Relaxed structures: amorphous SiO2/HfO2 with an oxide layer of 50% Ga and 50% Ra

Each slab has the added oxide between SiO2 below and HfO2 above. Learned potentials melted, quenched and relaxed it. DFT then relaxed only its middle, for up to 12 steps.

A slab (Ga4Hf24O106Ra4Si24), relaxed in r2SCAN:
162
Lattice="10.5 0 0 0 10.5 0 0 0 29" pbc="T T F"
O 8.038 7.598 5.139
O 1.297 8.131 5.225
O 9.515 9.741 5.162
O 1.614 5.299 5.342
O 1.598 0.231 5.389
O 8.597 4.931 5.525
O 2.584 2.646 5.639
O 6.602 9.758 5.618
Si 0.568 9.525 5.722
Si 8.099 9.102 5.769
O 4.185 0.449 6.1
O 0.085 3.268 6.137
Si 1.607 3.85 6.147
Si 8.619 6.443 6.103
Si 1.216 6.733 6.065
Si 2.69 1.112 6.222
O 10.165 6.702 6.505
Si 9.147 3.828 6.6
O 7.977 2.748 6.766
Si 5.559 10.349 6.758
O 0.426 9.484 7.349
O 2.138 6.81 7.4
O 8.351 9.051 7.381
O 6.371 1.012 7.505
O 7.773 6.522 7.476
O 2.039 4.202 7.665
O 2.243 1.185 7.791
O 9.152 0.88 7.966
Si 7.746 1.691 7.962
O 5.19 9.317 7.99
O 9.245 4.48 8.109
Si 9.56 9.828 8.136
Si 2.451 5.575 8.413
O 6.657 4.666 8.736
Si 8.066 5.465 8.656
O 4.051 5.562 8.659
Si 2.62 1.225 9.369
O 4.203 0.841 9.479
O 7.552 2.18 9.504
Si 5.091 9.982 9.463
Si 5.346 5.192 9.568
O 9.665 9.511 9.69
O 1.57 5.265 9.788
O 2.358 2.704 9.988
O 6.585 10.323 9.967
O 8.478 6.129 10.079
O 1.841 0.06 10.191
O 5.651 6.577 10.363
O 4.543 8.969 10.547
Si 1.265 3.725 10.645
Si 7.154 1.148 10.677
O 5.026 4.065 10.694
O 3.051 6.938 10.782
O 10.338 3.257 10.961
O 0.274 6.969 11.018
Si 4.548 7.48 11.145
Si 9.308 9.725 11.246
Si 9.199 6.839 11.338
Si 1.705 6.29 11.409
O 8.374 0.536 11.563
O 6.001 1.777 11.649
O 8.591 8.327 11.655
Si 1.692 10.33 11.811
Si 5.732 3.407 11.991
O 1.821 4.668 11.985
O 0.14 9.929 12.13
O 7.25 3.863 12.293
O 2.03 1.307 12.418
O 2.686 9.312 12.537
O 4.809 7.479 12.723
O 9.044 6.068 12.768
O 1.785 6.813 13.016
O 4.786 3.469 13.286
Ra 4.469 0.514 13.627
Ga 3.272 7.678 13.683
Ga 1.069 1.898 13.822
Hf 8.19 3.132 13.87
Ga 1.779 5.086 13.939
O 9.787 2.044 14.071
Si 9.215 6.062 14.376
O 1.901 3.348 14.645
O 3.343 5.706 14.71
O 0.21 5.678 14.815
O 7.015 2.047 14.917
O 8.249 4.829 14.934
Ga 4.431 4.235 14.969
O 3.707 8.689 15.139
O 1.687 0.788 15.174
O 8.548 7.252 15.274
O 4.401 2.498 15.827
O 5.716 4.943 16.116
Ra 9.742 10.404 16.136
O 5.838 10.342 16.329
Hf 7.147 6.2 16.435
Hf 2.424 2.19 16.479
Hf 6.115 1.693 16.702
Hf 4.332 9.092 16.901
O 2.599 3.951 17.347
Ra 1.052 5.971 17.36
O 5.975 7.687 17.389
O 3.344 0.447 17.585
O 7.941 1.491 17.607
O 0.758 1.615 17.555
O 8.088 5.238 17.818
O 3.24 7.631 17.775
O 8.354 8.505 18.392
O 0.813 8.533 18.604
O 5.389 1.958 18.679
Ra 4.412 4.735 19.118
Hf 6.552 8.374 19.236
O 4.626 9.375 19.26
Hf 3.906 0.941 19.484
Hf 8.057 1.433 19.543
Hf 0.724 1.569 19.45
Hf 2.651 8.368 19.489
O 9.748 0.17 19.609
O 9.823 3.039 19.569
Hf 8.713 4.789 19.642
Hf 9.748 8.424 19.734
O 2.512 2.499 19.77
O 9.853 6.417 19.75
O 7.308 3.269 20.131
O 6.987 6.641 20.099
O 7.108 10.203 20.106
O 2.09 10.335 20.108
O 2.245 6.612 20.153
O 3.389 1.395 21.737
O 8.64 1.395 21.741
O 3.387 4.895 21.739
O 8.639 4.895 21.743
O 3.389 8.395 21.736
O 8.641 8.394 21.741
O 0.861 1.395 21.93
O 6.111 1.395 21.934
O 0.859 4.896 21.934
O 6.109 4.893 21.933
O 0.86 8.396 21.933
O 6.113 8.394 21.933
Hf 1.975 3.146 22.22
Hf 7.227 3.145 22.226
Hf 1.975 6.646 22.22
Hf 7.226 6.643 22.224
Hf 1.976 10.145 22.218
Hf 7.227 10.145 22.223
Hf 4.639 1.393 23.323
Hf 9.892 1.393 23.324
Hf 4.638 4.893 23.324
Hf 9.889 4.894 23.327
Hf 4.64 8.394 23.32
Hf 9.89 8.395 23.326
O 0.537 3.143 23.747
O 3.344 3.147 23.695
O 8.596 3.147 23.701
O 0.537 6.645 23.748
O 3.343 6.649 23.694
O 5.784 6.643 23.746
O 8.594 6.646 23.699
O 0.538 10.145 23.746
O 3.345 10.148 23.693
O 5.786 10.143 23.746
O 8.595 10.147 23.698
O 5.786 3.144 23.75

A slab (Ga4Hf24O106Ra4Si24), relaxed in r2SCAN:
162
Lattice="10.5 0 0 0 10.5 0 0 0 29" pbc="T T F"
O 6.117 7.909 5.126
O 3.55 8.438 5.065
O 8.722 7.001 5.297
O 0.806 8.001 5.259
O 2.307 5.9 5.506
O 5.354 0.035 5.724
Si 2.321 7.546 5.687
O 6.654 5.325 5.767
Si 4.986 8.916 5.751
Si 7.18 6.887 5.857
O 6.625 2.439 6.128
Si 10.06 7.42 6.163
Si 6.469 0.862 6.649
O 7.717 10.283 6.593
O 0.992 3.598 6.7
Si 6.401 3.985 6.71
Si 1.484 5.181 6.754
O 0.138 6.085 6.924
O 9.618 8.591 7.215
O 4.889 4.062 7.279
O 7.299 7.582 7.343
O 2.421 7.739 7.302
O 4.834 8.659 7.358
Si 8.091 9.01 7.58
O 7.447 4.266 7.909
Si 1.266 2.675 8.035
O 2.571 5.163 7.98
O 0.709 1.144 8.147
O 2.777 10.134 8.145
O 2.889 2.609 8.226
Si 3.432 8.661 8.152
O 6.251 1.048 8.274
Si 3.678 4.028 8.346
Si 1.523 0.035 9.069
O 7.945 9.335 9.126
O 0.701 3.634 9.266
Si 7.952 4.029 9.411
O 0.761 9.18 9.505
O 9.094 5.125 9.599
O 3.715 8.01 9.596
O 8.527 2.507 9.666
Si 5.654 0.821 9.771
O 4.249 4.491 9.784
O 0.785 6.467 9.79
Si 0.143 4.987 10.037
O 5.24 9.799 9.975
O 4.384 1.774 10.058
O 5.7 6.718 10.325
O 2.012 0.721 10.455
O 6.772 4.304 10.507
Si 0.537 7.905 10.496
Si 5.113 8.254 10.569
Si 5.402 5.184 10.669
Si 8.25 9.065 10.7
O 6.683 1.278 10.973
Si 8.287 1.527 10.958
O 9.474 8.018 10.971
O 8.91 0.036 11.1
Si 3.181 1.625 11.134
O 6.86 8.67 11.426
O 0.19 4.676 11.604
O 2.404 2.938 11.737
O 1.544 7.997 11.784
O 4.309 8.265 12.031
O 8.907 2.326 12.232
O 5.005 5.012 12.245
O 3.912 1.073 12.501
Hf 0.35 2.942 12.517
Si 2.864 7.925 12.702
O 1.255 1.271 13.275
O 3.066 6.468 13.436
Ga 3.007 2.267 13.636
Si 4.173 5.27 13.634
O 2.72 9.011 13.896
Ra 5.576 9.939 13.862
Ra 7.285 3.755 14.011
O 3.524 3.908 14.177
O 0.185 3.627 14.267
Ga 1.731 10.475 14.399
O 5.342 5.656 14.71
O 2.945 1.231 15.238
O 0.45 9.654 15.416
O 5.779 1.789 15.481
O 4.969 8.28 15.876
O 8.714 4.396 16.095
O 10.078 1.497 16.206
Hf 0.059 3.554 16.268
Ra 2.119 7.684 16.39
Ga 4.279 1.728 16.491
Hf 5.647 6.666 16.461
Si 10.466 0.019 16.695
O 1.345 5.064 16.651
O 7.615 6.816 16.794
Ra 7.608 1.619 17.52
O 4.114 5.935 17.517
O 9.236 9.81 17.542
O 3.879 0.411 17.793
O 4.111 3.14 17.796
O 1.492 2.78 17.929
O 1.108 10.435 17.85
O 9.505 3.468 18.094
Hf 8.357 5.157 18.089
Hf 2.544 4.62 18.184
O 9.61 6.861 18.274
Hf 7.833 8.32 18.312
O 6.49 9.782 18.352
Ga 2.362 1.254 18.642
O 6.595 4.252 18.557
O 6.133 7.163 18.748
O 2.273 6.676 18.866
Hf 4.319 6.829 19.493
Hf 5 10.447 19.532
Hf 5.193 3.264 19.557
O 6.166 1.587 19.674
Hf 0.008 2.973 19.735
O 1.175 4.671 19.741
Hf 10.313 10.145 19.674
Hf 0.381 6.628 19.782
O 1.069 1.266 20.006
O 9.055 1.46 20.023
O 3.66 1.575 20.046
O 3.895 4.881 20.022
O 0.858 8.553 19.986
O 3.918 8.695 20.009
O 9.039 5.05 20.055
O 8.666 8.722 20.054
O 4.858 3.284 21.717
O 10.107 3.281 21.715
O 4.859 6.773 21.715
O 10.107 6.778 21.715
O 4.861 10.273 21.711
O 10.113 10.275 21.715
O 2.328 3.276 21.906
O 7.578 3.278 21.909
O 2.329 6.775 21.906
O 7.58 6.776 21.911
O 2.333 10.276 21.913
O 7.584 10.274 21.903
Hf 3.445 1.528 22.196
Hf 8.696 1.528 22.191
Hf 3.448 5.027 22.198
Hf 8.697 5.027 22.197
Hf 3.448 8.525 22.193
Hf 8.7 8.525 22.197
Hf 0.859 3.276 23.3
Hf 6.11 3.276 23.302
Hf 0.861 6.775 23.3
Hf 6.11 6.774 23.303
Hf 0.86 10.275 23.302
Hf 6.113 10.274 23.295
O 2.004 1.528 23.725
O 4.813 1.529 23.666
O 7.255 1.523 23.716
O 10.061 1.53 23.668
O 2.008 5.024 23.723
O 4.814 5.033 23.676
O 7.259 5.023 23.727
O 10.065 5.033 23.673
O 2.01 8.524 23.723
O 4.817 8.527 23.665
O 7.26 8.528 23.724
O 10.067 8.528 23.672

A slab (Ga4Hf24O106Ra4Si24), relaxed in r2SCAN:
162
Lattice="10.5 0 0 0 10.5 0 0 0 29" pbc="T T F"
O 10.174 3.996 5.084
O 0.719 6.55 5.152
O 10.313 9.225 5.245
O 7.575 3.194 5.386
O 9.475 1.37 5.475
O 2.319 4.42 5.462
O 6.128 1.006 5.562
O 4.923 3.544 5.737
Si 0.816 5 5.716
Si 9.132 2.937 5.792
Si 0.765 8.012 5.855
O 2.261 8.677 5.916
O 4.152 6.164 6.005
Si 10.264 0.127 6.129
Si 6.217 2.586 6.063
O 5.412 8.695 6.138
Si 3.755 4.588 6.235
O 3.888 0.28 6.315
O 1.303 0.606 6.345
Si 5.433 10.312 6.456
Si 2.505 10.096 6.718
Si 4.936 7.294 6.881
O 0.504 5.069 7.314
O 6.242 6.45 7.328
O 9.269 3.171 7.396
O 0.287 7.834 7.4
O 9.679 10.195 7.592
O 6.409 2.52 7.688
O 8.171 8.088 7.749
O 3.454 4.271 7.799
O 6.099 10.469 7.939
Si 9.619 8.668 8.15
Si 9.75 4.507 8.182
O 4.032 7.667 8.185
O 8.523 5.543 8.308
Si 7.463 6.754 8.321
O 2.544 9.824 8.31
Si 6.594 1.3 8.749
O 2.133 6.616 8.915
Si 2.684 8.199 8.881
Si 3.119 5.269 9.14
O 8.11 1.243 9.294
O 10.192 4.006 9.629
O 9.883 8.51 9.734
O 6.85 6.973 9.807
O 4.512 5.745 9.888
O 5.685 1.254 10.102
O 2.365 4.37 10.236
O 0.021 0.471 10.439
O 2.562 8.687 10.415
Si 8.992 1.094 10.641
Si 5.561 6.637 10.75
Si 9.995 9.508 11.003
Si 9.751 3.911 11.181
O 4.924 8.076 11.237
O 8.982 2.483 11.43
O 8.846 5.177 11.507
O 8.547 10.195 11.455
Si 5.121 1.204 11.605
O 1.305 6.369 11.603
Si 3.62 8.928 11.595
Si 1.9 4.806 11.745
O 4.059 10.478 11.814
O 4.7 2.754 11.965
O 0.585 3.881 12.097
O 6.008 5.998 12.152
O 0.223 8.755 12.225
Si 1.252 7.555 12.663
Ga 7.61 5.415 12.757
O 6.16 1.199 12.926
O 2.967 4.773 12.877
O 2.743 8.338 12.88
Si 5.779 2.828 13.224
O 7.111 3.715 13.341
O 0.896 7.037 14.158
O 8.173 6.313 14.275
O 1.91 1.737 14.616
O 5.031 3.222 14.608
Ra 3.659 5.992 14.88
Ga 9.854 6.475 15.097
Ga 3.482 2.457 15.25
Ra 7.001 9.073 15.504
Ra 1.925 9.731 15.479
Hf 0.724 3.001 15.706
O 2.514 3.89 15.932
O 10.02 4.711 15.863
O 10.114 1.344 16.11
Ra 7.173 4.473 16.063
O 9.628 7.972 16.116
O 4.381 8.254 16.07
O 4.282 1.104 16.186
O 6.136 6.709 17.581
O 0.739 2.984 17.773
O 8.588 2.92 17.926
O 0.657 6.34 17.921
O 0.51 9.762 17.881
O 5.787 9.79 17.882
O 8.465 9.885 17.889
Hf 9.834 0.999 18.045
O 3.506 6.132 18.014
O 8.63 6.2 17.976
Hf 4.6 8.017 18.023
O 3.159 9.777 17.998
Hf 4.433 0.866 18.125
Hf 9.855 8.034 18.144
O 3.676 2.875 18.204
Hf 9.975 4.658 18.305
Ga 4.351 4.568 18.556
O 6.132 4.427 18.974
O 6.092 1.335 19.255
Hf 7.165 6.426 19.35
Hf 7.149 9.834 19.431
O 0.79 1.14 19.528
Hf 2.013 2.809 19.487
Hf 7.396 2.828 19.548
Hf 1.984 6.372 19.497
Hf 1.848 9.787 19.515
O 0.752 8.052 19.732
O 6.019 8.087 19.713
O 0.832 4.553 19.764
O 8.526 8.088 19.816
O 3.277 1.025 19.942
O 8.561 1.081 19.919
O 3.279 8.038 19.886
O 8.573 4.589 19.961
O 3.297 4.602 20.057
O 2.14 2.836 21.605
O 7.391 2.838 21.61
O 2.132 6.322 21.608
O 7.381 6.322 21.61
O 2.139 9.825 21.607
O 7.391 9.825 21.608
O 4.665 2.831 21.802
O 9.914 2.827 21.8
O 4.657 6.33 21.809
O 9.908 6.324 21.804
O 4.661 9.826 21.803
O 9.915 9.822 21.796
Hf 3.55 1.08 22.091
Hf 8.801 1.074 22.09
Hf 3.544 4.578 22.095
Hf 8.791 4.574 22.096
Hf 3.544 8.077 22.095
Hf 8.796 8.073 22.092
Hf 0.882 2.827 23.188
Hf 6.133 2.83 23.192
Hf 0.877 6.322 23.192
Hf 6.128 6.327 23.195
Hf 0.881 9.822 23.188
Hf 6.131 9.827 23.189
O 2.172 1.079 23.556
O 4.984 1.078 23.618
O 7.424 1.079 23.556
O 10.233 1.072 23.615
O 2.168 4.576 23.566
O 4.977 4.578 23.624
O 7.418 4.578 23.571
O 10.227 4.574 23.622
O 2.169 8.075 23.563
O 4.98 8.082 23.625
O 7.421 8.075 23.561
O 10.23 8.075 23.62

A slab (Ga4Hf24O106Ra4Si24), relaxed in r2SCAN:
162
Lattice="10.5 0 0 0 10.5 0 0 0 30" pbc="T T F"
O 3.506 0.895 5.491
O 6.03 0.002 5.618
O 0.724 1.404 5.642
O 8.492 1.073 5.719
O 3.828 8.836 5.93
Si 4.524 10.298 6.154
Si 2.151 1.126 6.374
Si 9.848 1.529 6.499
O 7.426 4.479 6.548
O 1.508 7.546 6.492
Si 7.138 0.727 6.564
O 4.62 3.964 6.604
O 1.972 4.996 6.7
O 9.909 5.659 6.782
O 9.697 3.078 6.905
Si 2.565 8.672 6.974
O 6.497 2.115 7.135
O 1.912 10.171 7.096
Si 6.124 3.7 7.206
Si 0.924 6.165 7.166
O 2.488 2.455 7.27
Si 3.104 3.962 7.271
Si 8.919 4.444 7.253
O 7.571 10.186 7.748
O 4.598 0.019 7.792
O 9.974 0.565 7.812
O 3.237 8.404 8.449
Si 8.942 10.105 8.63
O 6.092 4.233 8.75
O 3.309 4.565 8.736
O 0.801 6.593 8.735
O 8.658 4.427 8.872
O 9.435 8.549 8.864
Si 4.135 9.627 9.077
Si 4.711 4.469 9.622
Si 10.299 7.432 9.73
O 5.388 8.99 9.882
O 3.236 0.075 10.044
O 8.624 0.262 10.046
Si 9.217 4.621 10.37
O 4.415 3.188 10.526
O 9.474 6.236 10.509
O 5.057 5.692 10.641
O 6.252 1.435 10.722
O 10.473 3.648 10.771
O 0.493 8.291 10.902
Si 7.604 0.67 11.203
O 1.756 1.66 11.421
O 8.049 4.144 11.373
Si 5.507 9.076 11.498
Si 5.15 2.261 11.586
Si 2.968 0.346 11.664
Si 1.138 3.074 11.764
O 6.949 9.802 11.847
O 2.155 4.354 11.858
O 8.449 1.497 12.238
Si 5.382 6.1 12.183
O 5.757 7.653 12.215
O 4.211 9.673 12.152
O 4.005 1.491 12.399
Si 1.141 8.408 12.404
O 2.1 7.047 12.478
O 1.856 9.881 12.461
O 5.971 3.087 12.729
Si 7.306 4.048 12.793
Si 2.54 5.553 12.868
O 6.678 5.525 12.967
O 4.135 5.631 13.098
O 0.48 2.95 13.398
O 0.196 8.35 13.686
Ga 9.193 2.086 13.776
Ra 8.081 8.626 14.047
O 8.134 3.547 14.076
O 1.9 5.036 14.274
O 9.248 0.562 14.692
Si 1.321 3.577 14.826
O 2.514 2.596 15.202
O 8.638 6.469 15.294
Ra 5.307 2.586 15.55
Ra 1.317 0.136 15.574
O 0.235 3.91 15.949
Ra 0.671 6.74 15.93
O 6.796 0.118 16.437
O 5.872 5.278 16.409
Ga 8.636 0.323 16.518
O 6.205 7.905 16.521
O 9.634 9.161 16.69
Hf 7.547 6.314 16.78
O 3.268 7.881 16.788
Ga 4.698 6.725 16.93
O 9.765 1.655 16.978
Hf 10.053 3.315 17.942
O 8.787 5.208 18.015
Hf 6.381 9.332 18.049
O 1.5 2.292 18.139
O 3.946 5.4 18.163
O 4.509 10.282 18.208
O 4.788 2.749 18.357
O 1.163 4.81 18.404
O 1.042 7.639 18.391
O 1.276 10.088 18.369
O 7.946 2.781 18.481
O 7.903 7.651 18.529
O 8.226 10.317 18.512
Hf 2.913 8.774 18.64
Hf 2.876 3.623 18.727
Hf 9.898 8.915 18.718
O 5.05 7.775 18.852
Ga 6.363 3.458 19.075
Hf 1.246 1.025 19.82
O 10.037 2.187 19.8
Hf 4.679 0.962 19.908
Hf 8.228 1.214 19.941
Hf 8.415 6.08 19.857
Hf 1.084 6.194 19.871
Hf 4.461 6.231 19.926
O 6.397 5.099 20.052
O 2.822 7.379 20.124
O 2.972 2.163 20.171
O 9.874 7.406 20.169
O 6.32 10.094 20.215
O 2.989 10.109 20.346
O 6.369 2.146 20.39
O 2.901 4.828 20.398
O 9.924 4.872 20.39
O 9.979 10.19 20.351
O 1.171 0.764 22.006
O 4.666 0.762 22.01
O 8.17 0.763 22.012
O 1.173 6.012 22.002
O 4.658 6.013 22.002
O 8.162 6.012 21.998
O 1.172 3.486 22.205
O 4.669 3.486 22.203
O 8.174 3.487 22.2
O 1.166 8.738 22.198
O 4.665 8.737 22.203
O 8.167 8.736 22.195
Hf 2.92 4.604 22.491
Hf 6.419 4.602 22.484
Hf 9.923 4.601 22.487
Hf 2.916 9.854 22.491
Hf 6.417 9.854 22.494
Hf 9.918 9.854 22.49
Hf 1.172 2.015 23.594
Hf 4.671 2.017 23.593
Hf 8.172 2.019 23.593
Hf 1.166 7.268 23.587
Hf 4.663 7.264 23.588
Hf 8.165 7.267 23.583
O 2.918 0.723 23.965
O 6.42 0.724 23.967
O 9.925 0.723 23.964
O 2.922 3.166 24.021
O 6.423 3.166 24.013
O 9.921 3.167 24.02
O 2.916 5.974 23.964
O 6.413 5.973 23.953
O 9.916 5.976 23.954
O 2.912 8.416 24.017
O 6.417 8.414 24.015
O 9.913 8.416 24.014

A slab (Ga4Hf24O106Ra4Si24), relaxed in r2SCAN:
162
Lattice="10.5 0 0 0 10.5 0 0 0 29" pbc="T T F"
O 4.682 3.587 5.186
O 3.889 1.062 5.27
O 7.399 4.626 5.298
O 5.248 6.187 5.263
O 4.439 8.883 5.36
O 2.062 2.992 5.622
O 0.279 1.008 5.702
Si 5.783 4.693 5.681
Si 3.622 2.554 5.909
O 9.86 3.636 5.874
O 9.553 6.292 6.032
O 8.658 9.953 5.959
Si 5.192 7.603 6.058
Si 4.602 10.347 6.067
O 6.201 0.14 6.235
Si 0.587 2.57 6.194
Si 8.778 4.847 6.198
O 6.732 8.081 6.335
O 0.325 8.695 6.469
Si 10.162 10.208 6.5
Si 7.301 9.563 6.737
Si 10.303 7.266 7.123
O 5.727 4.439 7.274
O 4.367 7.405 7.428
O 3.867 2.398 7.528
O 4.069 10.345 7.612
O 8.222 4.952 7.745
O 1.017 6.368 7.739
O 0.714 2.523 7.81
O 10.142 0.188 8.054
O 7.586 9.566 8.34
Si 6.739 4.906 8.431
O 9.318 7.638 8.367
Si 4.22 1.172 8.554
Si 10.347 1.604 8.821
Si 4.479 6.776 8.902
O 5.821 1.435 9
O 8.742 2.02 9.055
O 5.934 6.087 9.126
O 3.182 5.935 9.217
Si 1.573 6.42 9.342
Si 8.415 8.573 9.316
Si 7.176 2.188 9.587
O 6.865 3.766 9.568
O 3.256 0.904 9.789
O 4.673 8.106 9.866
O 1.274 7.718 10.136
O 0.655 1.516 10.236
O 1.074 5.071 10.208
O 7.31 7.852 10.302
O 9.228 9.423 10.43
Si 2.204 1.582 10.775
Si 5.882 8.365 10.874
O 2.696 3.089 10.99
O 7.267 1.777 11.159
O 6.031 9.928 11.32
Si 1.826 4.391 11.459
Si 9.312 9.238 12.024
Si 6.844 0.568 12.118
O 2.257 0.797 12.202
O 2.844 5.371 12.32
O 5.393 7.64 12.278
O 0.35 9.583 12.408
O 0.726 3.896 12.519
O 8.313 10.484 12.662
O 8.806 8.018 12.889
O 2.992 8.851 13.07
Si 1.779 9.991 13.05
O 5.997 1.142 13.36
Si 4.412 8.154 13.427
Ra 10.127 1.939 13.483
Ra 10.182 5.998 13.609
Ga 3.441 5.108 13.968
O 8.634 3.939 14.479
O 4.098 6.859 14.472
O 4.747 4.001 14.641
O 5.248 8.999 14.584
O 1.418 10.385 14.553
Hf 5.423 1.886 15.11
O 2.145 5.144 15.272
Ra 8.457 9.318 15.378
Ga 5.411 7.626 15.78
O 6.656 6.3 15.959
O 6.613 0.69 16.145
Ga 5.639 4.734 16.066
O 3.817 1.612 16.169
O 10.422 7.588 16.183
Ra 2.327 8.677 16.218
O 6.593 3.188 16.289
Hf 8.638 3.653 16.326
O 9.68 1.965 16.364
O 10.348 4.806 16.447
Si 1.467 4.703 16.639
O 1.922 3.369 17.435
O 5.24 7.954 17.548
O 5.045 5.193 17.752
Hf 9.986 6.633 17.808
O 8.322 5.183 17.939
O 1.527 5.814 17.882
O 8.242 7.781 17.891
O 4.793 0.055 18.026
O 1.424 0.419 18.005
O 8.518 10.496 17.951
Hf 6.66 1.183 18.089
Hf 3.32 1.548 18.141
Hf 10.047 1.396 18.262
Hf 6.659 6.551 18.311
O 5.213 2.494 18.606
O 8.13 2.573 18.605
O 2.965 8.349 19.025
O 10.407 8.219 19.119
O 10.446 2.997 19.38
Hf 1.541 4.343 19.447
Hf 4.782 9.156 19.396
Hf 4.74 4.204 19.521
Hf 8.402 9.17 19.459
O 3.018 2.95 19.628
Ga 8.769 4.093 19.593
Hf 1.456 9.494 19.55
O 6.565 8.029 19.734
O 6.737 0.092 19.857
O 6.565 5.241 19.926
O 10.147 5.462 19.884
O 10.097 0.137 19.97
O 3.188 0.214 19.971
O 3.203 5.459 19.994
O 1.415 4.226 21.586
O 4.914 4.226 21.585
O 8.409 4.228 21.588
O 1.424 9.476 21.582
O 4.926 9.475 21.587
O 8.42 9.478 21.583
O 1.417 1.505 21.776
O 4.918 1.504 21.783
O 8.417 1.508 21.78
O 1.418 6.754 21.78
O 4.92 6.755 21.782
O 8.419 6.755 21.781
Hf 3.167 0.391 22.066
Hf 6.668 0.391 22.069
Hf 10.167 0.393 22.062
Hf 3.168 5.642 22.067
Hf 6.668 5.64 22.07
Hf 10.167 5.642 22.069
Hf 1.415 2.977 23.169
Hf 4.915 2.979 23.171
Hf 8.415 2.978 23.173
Hf 1.421 8.229 23.168
Hf 4.923 8.228 23.172
Hf 8.421 8.229 23.17
O 3.163 4.276 23.544
O 6.658 4.273 23.547
O 10.16 4.273 23.543
O 3.172 9.527 23.543
O 6.674 9.524 23.545
O 10.171 9.524 23.535
O 3.162 1.833 23.592
O 6.666 1.831 23.597
O 10.167 1.83 23.593
O 3.17 7.085 23.592
O 6.672 7.081 23.597
O 10.172 7.082 23.596

A slab (Ga4Hf24O106Ra4Si24), relaxed in r2SCAN:
162
Lattice="10.5 0 0 0 10.5 0 0 0 29" pbc="T T F"
O 6.337 0.711 5.144
O 6.951 3.549 5.074
O 4.456 2.57 5.445
O 8.089 6.135 5.4
O 9.718 8.455 5.457
Si 6.037 2.273 5.586
O 7.079 8.586 5.626
O 1.895 8.942 5.608
O 0.237 0.528 5.751
Si 7.242 4.876 6.047
Si 8.378 7.651 5.992
O 2.039 2.406 6.081
O 3.613 6.975 6.136
Si 0.393 9.435 6.05
O 4.548 9.423 6.116
Si 6.135 9.835 6.066
O 5.799 5.492 6.44
Si 3.227 8.515 6.463
O 9.952 2.892 6.572
Si 0.662 1.818 6.657
Si 3.451 2.865 6.701
O 3.433 4.455 6.983
Si 4.321 5.8 7.006
O 6.229 2.314 7.183
O 8.01 4.345 7.391
O 8.595 7.397 7.579
O 6.647 10.227 7.563
O 0.296 9.447 7.663
Si 8.977 3.139 7.855
O 2.76 8.645 8.037
O 3.767 2.085 8.118
Si 6.831 1.205 8.184
O 0.946 1.65 8.268
O 8.358 1.677 8.286
O 4.397 6.359 8.503
Si 1.286 8.733 8.725
O 0.512 7.299 8.902
Si 9.356 7.332 9.004
O 9.826 3.498 9.181
O 5.893 1.244 9.504
Si 0.686 2.674 9.521
Si 4.469 2.035 9.589
O 1.743 3.91 9.732
O 8.884 8.715 9.731
O 8.991 6.094 9.991
Si 4.35 6.778 10.049
O 1.288 9.619 10.047
O 4.847 3.518 10.093
O 2.75 6.53 10.369
O 4.96 8.227 10.418
O 3.481 1.452 10.735
O 0.589 1.682 10.796
Si 1.971 5.14 10.788
O 5.187 5.803 11.048
Si 0.763 0.113 11.212
Si 8.784 8.921 11.329
Si 4.652 4.336 11.463
O 0.626 5.586 11.53
Si 9.512 5.976 11.57
O 7.222 9.143 11.742
O 3.055 4.505 11.842
Si 5.578 8.832 11.84
O 9.8 10.13 11.755
O 9.368 7.581 12.043
O 4.819 10.249 12.019
Si 3.489 0.647 12.171
O 1.987 10.488 12.278
O 8.778 5.086 12.626
O 5.371 3.753 12.766
O 5.278 7.975 13.133
O 3.707 1.358 13.591
Ra 3.017 6.7 14.052
Si 4.954 3.96 14.348
Ra 7.584 7.074 14.258
O 3.338 3.852 14.534
O 0.198 6.807 14.845
Ga 2.706 2.165 14.938
O 5.363 5.441 14.884
O 0.968 1.728 15.097
Ra 9.943 4.093 15.089
O 5.901 3.037 15.314
Ra 5.589 0.342 15.519
O 7.384 9.083 16.012
O 2.365 8.992 16.345
Ga 0.187 0.747 16.425
O 7.8 5.412 16.35
O 3.503 1.812 16.541
Ga 6.188 4.532 16.49
O 2.322 6.176 16.547
Hf 0.76 7.647 16.45
O 10.114 9.507 16.619
O 9.204 1.8 16.682
Hf 8.298 9.088 17.66
O 4.883 4.78 17.784
O 9.641 7.27 17.789
O 9.941 4.373 17.934
O 1.4 0.608 18.036
O 7.302 0.484 18.225
Ga 8.313 2.169 18.244
O 7.196 3.696 18.161
Hf 2.8 9.231 18.25
O 2.155 3.912 18.338
Hf 8.388 5.639 18.326
O 7.187 7.455 18.305
Hf 2.965 2.064 18.405
Hf 3.055 5.827 18.379
O 1.607 7.547 18.448
O 4.194 7.775 18.493
O 4.212 0.123 18.606
O 9.689 2.161 19.512
O 9.634 9.343 19.534
O 4.546 2.396 19.561
Hf 0.475 4.039 19.601
Hf 5.872 0.624 19.708
Hf 5.701 4.051 19.666
Hf 5.752 7.341 19.704
Hf 0.3 0.49 19.809
Hf 0.158 7.498 19.779
O 4.471 5.689 20.026
O 9.664 5.778 20.002
O 1.698 5.729 20.117
O 7.039 5.656 20.083
O 1.683 2.156 20.174
O 6.967 2.264 20.242
O 6.502 9.241 20.191
O 1.755 9.401 20.154
O 0.527 0.502 21.825
O 5.776 0.503 21.832
O 0.527 4.003 21.826
O 5.777 4.002 21.832
O 0.528 7.502 21.827
O 5.778 7.502 21.831
O 3.055 0.498 22.027
O 8.303 0.498 22.027
O 3.055 3.998 22.025
O 8.303 3.999 22.026
O 3.056 7.498 22.023
O 8.305 7.497 22.027
Hf 1.942 2.248 22.31
Hf 7.191 2.248 22.316
Hf 1.942 5.748 22.309
Hf 7.191 5.748 22.316
Hf 1.943 9.248 22.311
Hf 7.192 9.247 22.316
Hf 4.528 0.496 23.416
Hf 9.78 0.497 23.411
Hf 4.527 3.997 23.416
Hf 9.779 3.997 23.412
Hf 4.527 7.496 23.414
Hf 9.78 7.496 23.413
O 0.574 2.249 23.782
O 3.382 2.248 23.838
O 5.823 2.249 23.79
O 8.634 2.248 23.838
O 3.382 5.747 23.837
O 8.634 5.747 23.84
O 0.575 5.75 23.784
O 5.823 5.751 23.789
O 3.383 9.247 23.838
O 5.823 9.25 23.788
O 8.635 9.247 23.839
O 0.574 9.251 23.783
